Relaxed structures: P63mc CdS(0001)B on R-3c Ga2O3(0001)

4 cells of CdS(0001)B on 3 of Ga2O3(0001), with [11-20] along [10-10]; the film is strained by +4.1% and +4.1% in the plane and −4.0% along its normal. The learned potential PET-MAD placed the film on the substrate, for up to three pairs of terminations. DFT then relaxed up to 6 Å on each side of the interface, with the rest of the substrate held and the rest of the film rigid, and the same atoms of each slab alone.

The interface (28 Cd, 48 Ga, 72 O and 28 S atoms), relaxed in r2SCAN+rVV10:
176
Lattice="0 8.6351 0 -7.4782 -4.3175 0 0 0 51.84" pbc="T T F"
Ga -2.493 -1.439 6.782
Ga -4.986 2.878 6.782
Ga 0 2.878 6.782
O -5.712 -1.377 6.916
O -3.431 0.06 6.917
O -5.817 1.317 6.918
O -0.831 1.317 6.918
O -3.219 2.94 6.916
O -5.924 4.377 6.917
O -0.939 4.377 6.917
O -3.324 5.635 6.918
O -0.726 7.258 6.916
Ga -4.987 -2.879 7.806
Ga -2.494 1.438 7.806
Ga -0.001 5.756 7.806
Ga -4.986 0 8.159
Ga -0.001 0 8.159
Ga -2.493 4.318 8.159
O -6.526 -2.884 9.157
O -4.22 -1.541 9.156
O -6.703 0.106 9.156
O -1.718 0.107 9.156
O -4.033 1.434 9.157
O -6.713 2.776 9.156
O -1.727 2.776 9.156
O -4.21 4.424 9.156
O -1.54 5.751 9.157
Ga -2.494 -1.439 10.013
Ga -4.986 2.879 10.013
Ga -0.001 2.879 10.013
Ga -4.986 -2.878 10.575
Ga -2.493 1.44 10.575
Ga 0 5.757 10.575
O -5.966 -1.439 11.407
O -3.249 -0.129 11.407
O -5.742 1.568 11.407
O -0.756 1.568 11.407
O -3.473 2.878 11.407
O -5.742 4.188 11.407
O -0.756 4.188 11.407
O -3.249 5.886 11.407
O -0.98 7.196 11.407
Ga -4.986 0 12.231
Ga 0 0 12.231
Ga -2.493 4.318 12.231
Ga -2.493 -1.439 12.819
Ga -4.986 2.878 12.819
Ga 0 2.878 12.819
O -6.722 -3.008 13.643
O -4.229 -1.31 13.643
O -6.498 0 13.643
O -1.513 0 13.643
O -4.229 1.31 13.643
O -6.722 3.008 13.643
O -1.736 3.008 13.643
O -4.005 4.318 13.643
O -1.736 5.628 13.643
Ga -4.986 -2.878 14.468
Ga -2.493 1.439 14.468
Ga 0 5.757 14.468
Ga -4.986 0 15.056
Ga 0 0 15.056
Ga -2.493 4.318 15.056
O -5.742 -1.568 15.88
O -3.249 0.129 15.88
O -5.966 1.439 15.88
O -0.98 1.439 15.88
O -3.249 2.749 15.88
O -5.742 4.447 15.88
O -0.756 4.447 15.88
O -3.473 5.757 15.88
O -0.756 7.067 15.88
Ga -2.493 -1.439 16.705
Ga -4.986 2.878 16.705
Ga 0 2.878 16.705
Ga -4.986 -2.878 17.293
Ga -2.493 1.439 17.293
Ga 0 5.757 17.293
O -6.729 -2.756 18.116
O -4.008 -1.429 18.115
O -6.719 -0.132 18.101
O -1.741 -0.128 18.111
O -4.225 1.572 18.111
O -6.497 2.883 18.1
O -1.512 2.874 18.111
O -4.22 4.185 18.116
O -1.74 5.885 18.101
Ga -4.997 0.013 18.922
Ga -2.476 4.322 18.923
Ga -0.004 8.618 18.923
Ga -7.447 -1.44 19.526
Ga -4.999 2.906 19.526
Ga -2.509 7.17 19.525
O -5.739 1.334 20.324
O -0.96 4.304 20.324
O -0.777 7.316 20.324
O -5.724 -1.337 20.354
O -3.453 0.023 20.36
O -0.785 1.316 20.36
O -3.239 2.98 20.36
O -5.949 4.346 20.355
O -3.281 5.627 20.354
Ga -2.492 1.439 21.164
Ga -7.477 1.44 21.297
Ga -4.984 -2.878 21.372
Ga -4.947 0.035 21.696
Ga -0.048 0.016 21.697
Ga -2.48 4.268 21.697
O -6.602 0.186 22.518
O -6.829 2.825 22.519
O -1.522 5.626 22.518
O -6.565 -2.955 22.614
O -4.26 -1.471 22.613
O -1.765 -0.001 22.638
O -4.103 1.531 22.639
O -1.607 2.79 22.64
O -4.127 4.427 22.613
Ga -7.266 -1.36 23.106
Ga -5.158 3.023 23.105
Ga -2.528 6.975 23.106
Cd -2.493 1.439 24.104
S -6.572 -0.926 25.427
S -5.868 3.405 25.427
S -2.493 6.169 25.427
Cd -7.47 1.444 26.116
Cd -7.292 -3.198 26.36
Cd -4.1 -0.703 26.362
S -2.481 1.445 26.426
Cd -3.536 3.919 26.358
S -7.468 1.445 28.708
S -7.42 -2.903 28.883
S -3.779 -0.74 28.884
S -3.726 3.661 28.881
Cd -6.222 -0.715 29.547
Cd -2.483 1.444 29.547
Cd -6.222 3.603 29.547
Cd -2.483 5.762 29.547
S -6.222 -0.717 32.105
S -2.482 1.442 32.105
S -6.222 3.601 32.105
S -2.482 5.76 32.105
Cd -7.468 -2.874 32.794
Cd -3.729 -0.716 32.794
Cd -7.468 1.443 32.794
Cd -3.729 3.602 32.794
S -7.468 -2.873 35.352
S -3.729 -0.715 35.352
S -7.468 1.444 35.352
S -3.729 3.603 35.352
Cd -6.222 -0.715 36.034
Cd -2.483 1.444 36.034
Cd -6.222 3.603 36.034
Cd -2.483 5.762 36.034
S -6.222 -0.717 38.592
S -2.482 1.442 38.592
S -6.222 3.601 38.592
S -2.482 5.76 38.592
Cd -7.468 -2.874 39.28
Cd -3.729 -0.716 39.28
Cd -7.468 1.443 39.28
Cd -3.729 3.602 39.28
S -7.473 -2.862 41.844
S -3.729 -0.717 41.785
S -7.471 1.434 41.844
S -3.717 3.599 41.844
Cd -6.221 3.606 42.464
Cd -6.152 -0.714 42.587
Cd -2.513 1.382 42.585
Cd -2.513 5.817 42.576
S -6.131 -0.71 45.107
S -2.535 1.358 45.107
Cd -0.065 1.567 45.084
S -6.221 3.606 45.051
Cd -3.587 3.604 45.079
Cd -0.063 5.646 45.081
S -2.531 5.846 45.097

The strained slab of P63mc CdS(0001)B alone (28 Cd and 28 S atoms), relaxed in r2SCAN+rVV10:
56
Lattice="0 8.6351 0 -7.4782 -4.3175 0 0 0 33.6" pbc="T T F"
Cd -1.232 -0.706 6.605
S -6.219 -0.709 7.261
S -2.421 1.35 7.446
S -6.336 3.608 7.447
S -2.421 5.871 7.441
Cd -3.723 3.615 7.985
Cd -7.354 -2.678 8.275
Cd -3.943 -0.702 8.273
Cd -7.355 1.263 8.273
S -3.724 3.607 10.554
S -7.459 -2.862 10.78
S -3.732 -0.71 10.778
S -7.459 1.442 10.779
Cd -6.217 -0.711 11.4
Cd -2.478 1.448 11.4
Cd -6.217 3.607 11.4
Cd -2.478 5.766 11.4
S -6.217 -0.713 13.958
S -2.478 1.446 13.958
S -6.217 3.605 13.958
S -2.478 5.764 13.958
Cd -7.463 -2.87 14.646
Cd -3.724 -0.712 14.646
Cd -7.463 1.447 14.646
Cd -3.724 3.606 14.646
S -7.463 -2.869 17.204
S -3.724 -0.711 17.204
S -7.463 1.448 17.204
S -3.724 3.607 17.204
Cd -6.217 -0.711 17.887
Cd -2.478 1.448 17.887
Cd -6.217 3.607 17.887
Cd -2.478 5.766 17.887
S -6.217 -0.713 20.445
S -2.478 1.446 20.445
S -6.217 3.605 20.445
S -2.478 5.764 20.445
Cd -7.463 -2.87 21.133
Cd -3.724 -0.712 21.133
Cd -7.463 1.447 21.133
Cd -3.724 3.606 21.133
S -3.724 -0.713 23.638
S -7.468 -2.858 23.697
S -7.466 1.438 23.697
S -3.712 3.603 23.697
Cd -6.216 3.61 24.316
Cd -6.147 -0.71 24.44
Cd -2.508 1.386 24.437
Cd -2.508 5.821 24.429
Cd -0.06 1.571 26.937
S -6.216 3.61 26.904
Cd -3.582 3.608 26.932
Cd -0.058 5.65 26.934
S -2.526 5.85 26.949
S -6.126 -0.707 26.96
S -2.53 1.362 26.96

The interface (28 Cd, 48 Ga, 72 O and 28 S atoms), relaxed in r2SCAN+rVV10:
176
Lattice="0 8.6351 0 -7.4782 -4.3175 0 0 0 56" pbc="T T F"
Ga -2.493 -1.439 7.568
Ga -4.986 2.878 7.568
Ga 0 2.878 7.568
O -5.712 -1.377 7.701
O -3.431 0.06 7.702
O -5.817 1.317 7.703
O -0.831 1.317 7.703
O -3.219 2.94 7.701
O -5.924 4.377 7.702
O -0.939 4.377 7.702
O -3.324 5.635 7.703
O -0.726 7.258 7.701
Ga -4.987 -2.879 8.591
Ga -2.494 1.438 8.591
Ga -0.001 5.756 8.591
Ga -4.986 0 8.945
Ga -0.001 0 8.945
Ga -2.493 4.318 8.945
O -6.526 -2.884 9.942
O -4.22 -1.541 9.941
O -6.703 0.106 9.941
O -1.718 0.107 9.941
O -4.033 1.434 9.942
O -6.713 2.776 9.941
O -1.727 2.776 9.941
O -4.21 4.424 9.941
O -1.54 5.751 9.942
Ga -2.494 -1.439 10.798
Ga -4.986 2.879 10.798
Ga -0.001 2.879 10.798
Ga -4.986 -2.878 11.361
Ga -2.493 1.44 11.361
Ga 0 5.757 11.361
O -5.966 -1.439 12.192
O -3.249 -0.129 12.192
O -5.742 1.568 12.192
O -0.756 1.568 12.192
O -3.473 2.878 12.192
O -5.742 4.188 12.192
O -0.756 4.188 12.192
O -3.249 5.886 12.192
O -0.98 7.196 12.192
Ga -4.986 0 13.016
Ga 0 0 13.016
Ga -2.493 4.318 13.016
Ga -2.493 -1.439 13.605
Ga -4.986 2.878 13.605
Ga 0 2.878 13.605
O -6.722 -3.008 14.429
O -4.229 -1.31 14.429
O -6.498 0 14.429
O -1.513 0 14.429
O -4.229 1.31 14.429
O -6.722 3.008 14.429
O -1.736 3.008 14.429
O -4.005 4.318 14.429
O -1.736 5.628 14.429
Ga -4.986 -2.878 15.253
Ga -2.493 1.439 15.253
Ga 0 5.757 15.253
Ga -4.986 0 15.841
Ga 0 0 15.841
Ga -2.493 4.318 15.841
O -5.742 -1.568 16.666
O -3.249 0.129 16.666
O -5.966 1.439 16.666
O -0.98 1.439 16.666
O -3.249 2.749 16.666
O -5.742 4.447 16.666
O -0.756 4.447 16.666
O -3.473 5.757 16.666
O -0.756 7.067 16.666
Ga -2.493 -1.439 17.49
Ga -4.986 2.878 17.49
Ga 0 2.878 17.49
Ga -4.986 -2.878 18.078
Ga -2.493 1.439 18.078
Ga 0 5.757 18.078
O -6.718 -2.755 18.902
O -4.015 -1.444 18.901
O -6.704 -0.136 18.905
O -1.744 -0.135 18.886
O -4.234 1.579 18.876
O -6.501 2.894 18.905
O -1.506 2.879 18.884
O -4.236 4.195 18.902
O -1.748 5.876 18.894
Ga -4.963 0.02 19.696
Ga -0.022 0.009 19.709
Ga -2.496 4.3 19.705
Ga -7.461 -1.447 20.31
Ga -4.997 2.898 20.313
Ga -2.507 7.178 20.31
O -3.477 -0.006 21.094
O -5.771 1.312 21.102
O -0.758 1.321 21.121
O -3.26 2.987 21.102
O -0.962 4.331 21.106
O -0.747 7.292 21.102
O -5.774 -1.39 21.235
O -5.935 4.335 21.219
O -3.283 5.647 21.179
Ga -0.004 5.752 22.006
Ga -2.505 1.432 22.083
Ga -4.974 5.74 22.233
Ga -4.991 -0.031 22.464
Ga -2.506 4.324 22.459
Ga -0.001 8.633 22.472
O -1.681 0.119 23.271
O -4.047 1.346 23.303
O -1.802 2.812 23.297
O -6.678 0.125 23.364
O -6.744 2.783 23.382
O -4.139 4.421 23.436
O -1.548 5.713 23.376
O -4.272 -1.493 23.455
O -6.622 -3.013 23.622
Ga -2.495 -1.397 23.821
Ga -4.939 2.835 23.791
Ga -0.069 2.879 23.791
Cd 0.001 5.742 25.161
Cd -0.033 0.668 25.986
S -5.105 2.422 26.081
S -0.367 3.316 26.075
S -1.841 7.457 26.055
Cd -4.011 0.149 26.496
Cd -2.812 3.495 26.479
S -7.307 -3.178 28.639
S -7.369 1.371 28.708
S -3.8 -0.645 28.905
S -3.408 3.626 28.939
Cd -4.881 5.698 29.448
Cd -1.211 7.718 29.447
Cd -5.003 1.616 29.508
Cd -0.82 3.464 29.471
S -4.845 1.393 32.035
S -1.106 3.551 32.035
S -4.845 5.71 32.035
S -1.106 7.869 32.035
Cd -7.338 -2.925 32.718
Cd -3.599 -0.766 32.718
Cd -7.338 1.392 32.718
Cd -3.599 3.551 32.718
S -7.338 -2.927 35.276
S -3.599 -0.768 35.276
S -7.338 1.39 35.276
S -3.599 3.549 35.276
Cd -4.845 1.391 35.964
Cd -1.106 3.55 35.964
Cd -4.845 5.709 35.964
Cd -1.106 7.868 35.964
S -4.845 1.393 38.522
S -1.106 3.551 38.522
S -4.845 5.71 38.522
S -1.106 7.869 38.522
Cd -7.338 -2.925 39.204
Cd -3.599 -0.766 39.204
Cd -7.338 1.392 39.204
Cd -3.599 3.551 39.204
S -7.338 -2.927 41.762
S -3.599 -0.768 41.762
S -7.338 1.39 41.762
S -3.599 3.549 41.762
Cd -4.844 1.391 42.345
Cd -1.083 3.512 42.381
Cd -4.889 5.707 42.381
Cd -1.082 7.904 42.379
Cd -3.573 -0.825 44.984
Cd -7.404 1.393 44.994
S -4.847 1.393 44.986
S -1.074 3.492 44.959
Cd -3.569 3.607 44.992
S -4.918 5.708 44.96
S -1.076 7.93 44.958
Cd -7.345 -2.924 46.146
S -7.316 -2.911 48.476

The strained slab of P63mc CdS(0001)B alone (28 Cd and 28 S atoms), relaxed in r2SCAN+rVV10:
56
Lattice="0 8.6351 0 -7.4782 -4.3175 0 0 0 38.4" pbc="T T F"
S -4.927 1.422 7.663
S -1.102 3.63 7.667
S -1.101 7.849 7.663
Cd -3.358 -0.279 8.526
Cd -7.363 1.421 8.521
Cd -0.412 1.421 8.526
Cd -3.36 3.121 8.525
S -7.348 -2.893 11.013
S -3.621 -0.741 11.015
S -3.622 3.591 11.014
S -7.356 1.425 11.085
Cd -4.874 1.427 11.716
Cd -1.118 3.594 11.716
Cd -4.863 5.744 11.717
Cd -1.117 7.893 11.716
S -4.858 1.421 14.268
S -1.119 3.58 14.268
S -4.858 5.739 14.268
S -1.119 7.898 14.268
Cd -7.351 -2.896 14.95
Cd -3.612 -0.737 14.95
Cd -7.351 1.421 14.95
Cd -3.612 3.58 14.95
S -7.351 -2.898 17.508
S -3.611 -0.74 17.508
S -7.351 1.419 17.508
S -3.611 3.578 17.508
Cd -4.858 1.42 18.196
Cd -1.119 3.579 18.196
Cd -4.858 5.738 18.196
Cd -1.119 7.896 18.196
S -4.858 1.421 20.755
S -1.119 3.58 20.755
S -4.858 5.739 20.755
S -1.119 7.898 20.755
Cd -7.351 -2.896 21.437
Cd -3.612 -0.737 21.437
Cd -7.351 1.421 21.437
Cd -3.612 3.58 21.437
S -7.351 -2.898 23.995
S -3.611 -0.74 23.995
S -7.351 1.419 23.995
S -3.611 3.578 23.995
Cd -4.857 1.42 24.578
Cd -1.096 3.54 24.613
Cd -4.902 5.736 24.613
Cd -1.095 7.933 24.611
Cd -3.586 -0.796 27.217
Cd -7.417 1.422 27.226
S -4.86 1.421 27.219
S -1.087 3.521 27.192
Cd -3.582 3.635 27.225
S -4.931 5.737 27.193
S -1.088 7.959 27.19
Cd -7.358 -2.895 28.378
S -7.328 -2.882 30.708
